Relaxed structures from a DFT study of a stack of SiO2 on relaxed Si0.75Ge0.25(001)

They can include metastable forms and reference structures, such as a clean host or a free molecule. Learned potentials proposed many of the starting structures, and made any amorphous part.

A periodic cell (Ge24H4O72Si112), relaxed in r2SCAN:
212
Lattice="10.9898 0 0 0 10.9898 0 0.0872 0.6446 30.3031" pbc="T T T"
H 2.73 8.346 0.035
O 10.638 5.247 0.135
O 10.913 0.375 0.301
O 5.283 9.129 0.43
O 3.506 10.958 0.379
Ge 6.603 1.211 0.541
Ge 1.725 7.321 0.544
Si 4.688 4.708 0.703
Si 6.565 6.269 0.719
Si 0.952 1.54 0.829
Si 9.862 10.197 0.78
Si 9.502 4.367 0.893
Si 5.767 8.234 1.723
Si 2.734 0.406 1.796
Si 5.591 2.911 1.937
Si 2.873 5.701 1.887
Si 0.108 8.501 1.921
Si 8.201 0.21 2.047
Si 10.82 2.969 2.19
Si 8.203 5.668 2.256
Si 4.208 7.104 3.234
Si 1.536 9.83 3.233
Si 4.145 1.613 3.264
Si 1.443 4.338 3.266
Si 9.685 7.153 3.318
Si 6.939 9.67 3.272
Si 9.523 1.552 3.483
Si 6.926 4.161 3.467
Ge 5.501 0.119 4.603
Si 2.857 8.461 4.638
Ge 0.065 0.142 4.666
Si 2.798 2.971 4.658
Ge 0.051 5.701 4.668
Ge 5.502 5.651 4.682
Si 8.335 8.456 4.722
Si 8.272 2.91 4.884
Ge 6.867 1.491 6.134
Ge 1.437 1.585 6.068
Si 4.127 4.299 6.099
Si 9.681 4.321 6.122
Ge 6.944 7.047 6.077
Ge 1.458 7.1 6.063
Si 4.158 9.789 6.075
Si 9.679 9.791 6.114
Si 2.81 0.174 7.449
Si 5.537 8.441 7.439
Si 0.051 2.948 7.466
Si 5.497 2.927 7.468
Si 2.791 5.681 7.46
Si 8.308 5.67 7.48
Si 0.051 8.436 7.476
Si 8.311 11.143 7.483
Si 4.14 1.565 8.825
Si 9.663 1.571 8.811
Si 1.433 4.297 8.812
Si 6.929 4.273 8.805
Si 4.16 7.072 8.793
Si 9.651 7.066 8.824
Si 1.447 9.792 8.819
Si 6.926 9.778 8.808
Si 8.315 2.934 10.179
Si 2.804 2.952 10.181
Ge 11.007 5.643 10.187
Ge 5.52 5.661 10.165
Si 2.82 8.43 10.186
Si 8.281 8.438 10.175
Ge 0.05 11.168 10.199
Ge 5.542 11.166 10.19
Ge 1.454 1.603 11.616
Ge 6.952 1.588 11.612
Si 4.148 4.294 11.575
Si 9.642 4.269 11.6
Ge 1.438 7.029 11.581
Ge 6.912 7.065 11.583
Si 4.173 9.783 11.58
Si 9.629 9.781 11.554
Si 8.28 5.653 12.937
Si 10.973 8.395 12.887
Si 2.859 11.177 12.946
Si 0.044 2.968 13.007
Si 5.55 3.007 12.956
Si 2.786 5.609 12.982
Si 5.505 8.421 12.976
Si 8.331 11.153 12.968
Si 1.378 9.781 14.137
Si 4.255 1.596 14.295
Si 9.659 1.592 14.329
Si 4.083 7.045 14.308
Si 9.655 6.982 14.282
Si 6.97 9.741 14.287
Si 1.441 4.271 14.43
Si 6.876 4.405 14.356
Si 8.286 3.018 15.628
Si 2.645 8.418 15.561
Si 8.339 8.374 15.646
Ge 0.078 11.138 15.632
Si 2.826 2.825 15.743
Ge 5.678 11.171 15.657
Ge 0.062 5.724 15.809
Ge 5.468 5.811 15.791
Ge 3.749 10.143 16.704
Si 2.011 0.819 16.841
Si 10.118 9.339 16.847
Si 7.11 1.581 17.003
Si 0.879 7.7 16.966
Si 4.2 4.234 17.077
Si 6.888 7.251 17.142
Ge 9.744 4.139 17.177
H 10.751 3.075 17.631
O 8.355 0.964 17.912
O 7.524 6.121 18.12
O 3.268 5.07 18.188
O 6.314 8.398 18.183
H 3.938 9.741 18.155
Si 5.465 2.624 18.27
O 9.726 9.763 18.4
O 1.839 0.673 18.507
O 1.109 7.596 18.618
O 4.339 1.498 18.687
Si 8.728 5.417 18.931
Si 8.834 10.936 19.07
O 0.858 5.109 19.312
Si 2.895 1.505 19.417
O 2.228 2.957 19.387
Si 2.353 4.532 19.416
O 9.75 6.585 19.44
O 6.084 3.139 19.678
Si 0.361 6.609 19.662
Si 6.455 9.064 19.655
O 7.473 10.311 19.684
O 9.714 0.711 20.21
O 5.002 9.589 20.179
O 8.071 4.734 20.256
Si 6.616 4.212 20.742
O 5.53 5.405 20.835
O 6.988 7.991 20.764
O 3.134 1.063 20.94
O 2.96 4.917 20.854
O 3.785 7.382 20.874
O 0.753 6.924 21.192
Si 4.105 5.891 21.405
Si 4.187 8.86 21.385
Si 10.258 11.302 21.688
O 2.864 9.652 21.842
O 9.942 9.727 21.847
O 0.853 0.483 21.959
Si 2.436 11.198 22.114
O 6.762 3.455 22.151
Si 6.733 8.028 22.37
O 5.258 8.68 22.613
Si 0.432 6.645 22.747
O 9.447 1.137 22.813
O 6.856 6.532 22.943
O 4.043 5.852 23.014
O 10.926 5.15 23.127
O 10.112 7.492 23.124
O 7.827 8.919 23.141
Si 9.436 8.933 23.149
O 2.988 0.597 23.579
O 1.748 6.99 23.634
O 4.993 2.235 23.747
Si 6.348 3.094 23.666
Si 9.063 1.836 24.218
Si 3.099 6.327 24.244
O 7.497 2.162 24.281
O 9.917 3.175 24.37
Si 10.04 4.765 24.435
Si 7.042 5.871 24.409
O 6.201 4.487 24.487
O 9.91 9.58 24.515
Si 3.934 1.391 24.625
O 8.598 5.489 24.55
O 2.78 5.033 25.14
O 3.892 7.404 25.151
O 3.014 2.442 25.43
O 9.366 0.915 25.502
O 6.493 6.945 25.502
O 4.657 11.428 25.73
O 10.836 5.175 25.774
Si 10.07 10.497 25.795
O 0.67 10.679 26.015
Si 3.152 3.862 26.173
Si 5.127 7.519 26.202
O 5.225 9.059 26.692
O 4.604 4.05 26.856
Si 4.494 10.468 27.041
O 9.41 9.801 27.102
O 2.911 10.255 27.299
O 2.156 3.891 27.419
Si 10.574 5.127 27.359
Si 1.435 10.86 27.425
O 4.861 6.593 27.503
O 9.079 5.652 27.705
O 1.368 1.425 27.802
O 10.711 3.607 27.954
Si 5.138 5.068 27.99
O 0.666 6.145 28.027
O 6.708 4.708 28.114
Si 1.178 2.947 28.263
O 5.068 11.096 28.44
O 0.621 10.004 28.532
Si 10.053 9.522 28.558
Si 7.949 5.435 28.836
O 10.084 7.977 28.982
O 4.435 4.907 29.441
Si 0.313 6.969 29.383
O 7.375 6.816 29.508
H 7.406 2.39 29.614
O 9.235 10.329 29.691
O 1.549 3.031 29.826
O 8.563 4.485 30.015
Si 5.067 11.228 30.08

A periodic cell (Ge24H4O72Si112), relaxed in HSE06:
212
Lattice="10.9898 0 0 0 10.9898 0 0.0872 0.6446 30.3031" pbc="T T T"
H 2.721 8.34 0.052
O 10.605 5.277 0.16
O 10.909 0.359 0.336
O 5.29 9.117 0.44
O 3.515 10.941 0.408
Ge 6.603 1.204 0.552
Ge 1.713 7.316 0.56
Si 4.686 4.714 0.728
Si 0.952 1.527 0.83
Si 6.566 6.262 0.753
Si 9.861 10.184 0.812
Si 9.494 4.371 0.916
Si 5.765 8.232 1.74
Si 2.733 0.402 1.809
Si 5.588 2.906 1.945
Si 2.868 5.703 1.906
Si 0.105 8.493 1.947
Si 8.198 0.208 2.064
Si 10.829 2.969 2.19
Si 8.199 5.661 2.287
Si 4.203 7.11 3.244
Si 1.536 9.829 3.246
Si 4.14 1.614 3.275
Si 1.443 4.335 3.277
Si 9.681 7.151 3.339
Si 6.938 9.668 3.285
Si 9.524 1.557 3.486
Si 6.917 4.152 3.48
Ge 5.498 0.118 4.608
Si 2.856 8.464 4.649
Ge 0.062 0.144 4.671
Si 2.797 2.972 4.668
Ge 0.049 5.696 4.678
Ge 5.496 5.651 4.686
Si 8.332 8.456 4.735
Si 8.273 2.909 4.891
Ge 6.866 1.488 6.138
Ge 1.435 1.584 6.075
Si 4.124 4.3 6.106
Si 9.678 4.319 6.13
Ge 6.94 7.045 6.084
Ge 1.457 7.1 6.069
Si 4.157 9.79 6.084
Si 9.678 9.792 6.12
Si 5.535 8.441 7.442
Si 2.809 0.174 7.453
Si 0.049 2.948 7.47
Si 5.496 2.928 7.469
Si 2.791 5.681 7.465
Si 8.307 5.669 7.484
Si 0.049 8.437 7.479
Si 8.311 11.142 7.488
Si 4.138 1.567 8.824
Si 9.661 1.572 8.811
Si 1.432 4.296 8.813
Si 6.928 4.272 8.804
Si 4.158 7.074 8.793
Si 9.648 7.068 8.823
Si 1.447 9.791 8.819
Si 6.926 9.776 8.808
Si 8.315 2.935 10.175
Si 2.804 2.953 10.178
Ge 11.007 5.644 10.184
Ge 5.52 5.662 10.161
Si 2.819 8.432 10.184
Si 8.28 8.438 10.173
Ge 0.05 11.169 10.197
Ge 5.541 11.167 10.186
Si 9.629 9.781 11.547
Ge 1.455 1.603 11.615
Ge 6.952 1.589 11.606
Si 4.148 4.295 11.57
Si 9.641 4.27 11.594
Ge 1.438 7.031 11.577
Ge 6.91 7.065 11.582
Si 4.171 9.784 11.575
Si 5.55 3.009 12.946
Si 8.281 5.651 12.93
Si 10.972 8.398 12.879
Si 2.862 11.176 12.942
Si 0.043 2.972 12.999
Si 2.788 5.609 12.975
Si 5.501 8.424 12.971
Si 8.333 11.153 12.957
Si 1.379 9.78 14.128
Si 4.256 1.599 14.284
Si 9.657 1.594 14.315
Si 6.877 4.402 14.346
Si 4.079 7.049 14.301
Si 9.654 6.985 14.269
Si 6.972 9.743 14.273
Si 1.441 4.275 14.417
Si 8.288 3.015 15.615
Si 2.639 8.419 15.553
Si 8.34 8.377 15.629
Ge 0.082 11.143 15.612
Ge 5.683 11.177 15.641
Si 2.827 2.83 15.724
Ge 0.059 5.728 15.792
Ge 5.47 5.81 15.775
Ge 3.75 10.15 16.683
Si 2.016 0.827 16.819
Si 10.119 9.347 16.826
Si 7.112 1.584 16.997
Si 0.87 7.702 16.957
Si 4.198 4.234 17.059
Si 6.897 7.246 17.123
Ge 9.755 4.131 17.158
H 10.765 3.066 17.606
O 8.341 0.972 17.924
O 7.548 6.115 18.084
H 3.942 9.748 18.136
Si 5.458 2.626 18.249
O 3.274 5.064 18.175
O 6.32 8.382 18.171
O 9.726 9.777 18.374
O 1.841 0.69 18.482
O 4.334 1.496 18.647
O 1.087 7.588 18.607
Si 8.73 5.4 18.913
Si 8.833 10.933 19.064
O 0.869 5.105 19.301
Si 2.901 1.508 19.395
O 2.244 2.961 19.385
Si 2.364 4.535 19.406
O 9.748 6.556 19.444
Si 6.458 9.048 19.641
O 6.05 3.143 19.664
Si 0.358 6.596 19.657
O 7.482 10.288 19.672
O 9.712 0.696 20.211
O 8.055 4.71 20.221
O 5.006 9.575 20.157
Si 6.607 4.196 20.73
O 2.967 4.927 20.84
O 6.981 7.978 20.752
O 3.157 1.061 20.912
O 5.532 5.393 20.857
O 3.798 7.382 20.889
O 0.744 6.911 21.186
Si 4.108 5.888 21.413
Si 4.2 8.865 21.377
Si 10.283 11.319 21.686
O 2.885 9.666 21.835
O 0.88 0.505 21.926
O 9.981 9.751 21.887
O 6.771 3.429 22.129
Si 2.459 11.213 22.095
Si 6.737 8.034 22.356
O 5.272 8.701 22.6
Si 0.435 6.654 22.747
O 9.495 1.171 22.809
O 6.85 6.548 22.948
O 4.03 5.843 23.02
O 10.925 5.167 23.144
O 10.129 7.512 23.129
O 7.835 8.929 23.103
Si 9.44 8.943 23.161
O 3 0.619 23.562
Si 6.372 3.08 23.649
O 1.752 6.998 23.628
O 5.027 2.212 23.744
Si 9.093 1.852 24.214
Si 3.093 6.329 24.248
O 7.524 2.155 24.263
O 9.92 3.202 24.383
Si 10.036 4.789 24.448
Si 7.039 5.873 24.404
O 6.224 4.475 24.462
O 8.598 5.513 24.549
Si 3.949 1.395 24.619
O 9.845 9.561 24.558
O 2.768 5.045 25.152
O 3.889 7.401 25.156
O 3.047 2.465 25.412
O 9.403 0.934 25.495
O 6.479 6.932 25.503
O 4.643 11.427 25.737
O 10.816 5.196 25.796
Si 10.057 10.498 25.811
O 0.663 10.63 26.013
Si 3.153 3.873 26.177
Si 5.123 7.521 26.204
O 5.222 9.063 26.684
O 4.593 4.082 26.874
Si 4.487 10.465 27.045
O 9.39 9.849 27.134
O 2.906 10.247 27.301
O 2.147 3.869 27.412
Si 10.561 5.119 27.378
Si 1.427 10.842 27.418
O 4.867 6.612 27.517
O 9.069 5.637 27.738
O 1.348 1.412 27.764
O 10.704 3.593 27.947
Si 5.131 5.091 28.013
O 6.694 4.713 28.149
O 0.657 6.122 28.058
Si 1.166 2.926 28.247
O 0.618 10.009 28.541
O 5.056 11.082 28.45
Si 10.05 9.533 28.572
Si 7.94 5.429 28.869
O 10.087 7.981 28.958
Si 0.297 6.97 29.393
O 4.427 4.941 29.462
O 7.375 6.807 29.546
H 7.406 2.385 29.625
O 9.239 10.313 29.725
O 1.536 2.991 29.809
O 8.555 4.478 30.045
Si 5.066 11.213 30.091
